Relaxed surfaces of Mg2AsN3 (Cmc21)

Miller indices refer to the conventional cell with roughly a = 10.0 Å, b = 5.8 Å, c = 5.1 Å. A slab's termination, or an adsorbate's site, needn't be the most stable one. Unless it was free, the lattice is the bulk crystal's, which may come from another functional.

A (100) slab (10 As, 20 Mg and 30 N atoms), relaxed in r2SCAN with the first 20 atoms held:
60
Lattice="5.0365 0 0 0 5.7448 0 0 0 37.4794" pbc="T T F"
N 2.066 1.79 15.258
N 4.585 3.954 15.258
Mg 5.019 1.936 15.425
Mg 2.501 3.809 15.425
Mg 2.501 0.936 17.09
Mg 5.019 4.808 17.09
N 4.585 1.082 17.256
N 2.066 4.663 17.256
As 5.022 1.915 18.74
N 1.833 2.111 18.74
N 4.351 3.634 18.74
As 2.503 3.83 18.74
N 4.585 1.082 20.223
N 2.066 4.663 20.223
Mg 2.501 0.936 20.389
Mg 5.019 4.808 20.389
Mg 5.019 1.936 22.055
Mg 2.501 3.809 22.055
N 2.066 1.79 22.221
N 4.585 3.954 22.221
Mg 2.558 0.891 7.294
N 4.586 1.067 7.295
N 2.068 4.678 7.295
Mg 0.04 4.854 7.294
As 5.015 1.902 8.776
N 1.83 2.117 8.8
N 4.348 3.628 8.8
As 2.497 3.843 8.776
N 4.588 1.086 10.285
N 2.069 4.658 10.285
Mg 2.498 0.939 10.467
Mg 5.017 4.805 10.467
Mg 5.019 1.936 12.119
Mg 2.501 3.809 12.119
N 2.066 1.792 12.293
N 4.584 3.953 12.293
N 4.352 0.761 13.773
As 2.505 0.957 13.775
As 5.023 4.787 13.775
N 1.834 4.984 13.773
N 4.352 0.761 23.706
As 2.505 0.957 23.704
As 5.023 4.787 23.704
N 1.834 4.984 23.706
N 2.066 1.792 25.186
N 4.584 3.953 25.186
Mg 5.019 1.936 25.36
Mg 2.501 3.809 25.36
Mg 2.498 0.939 27.013
Mg 5.017 4.805 27.013
N 4.588 1.086 27.195
N 2.069 4.658 27.195
As 5.015 1.902 28.703
N 1.83 2.117 28.68
N 4.348 3.628 28.68
As 2.497 3.843 28.703
Mg 2.558 0.891 30.186
N 4.586 1.067 30.184
N 2.068 4.678 30.184
Mg 0.04 4.854 30.186
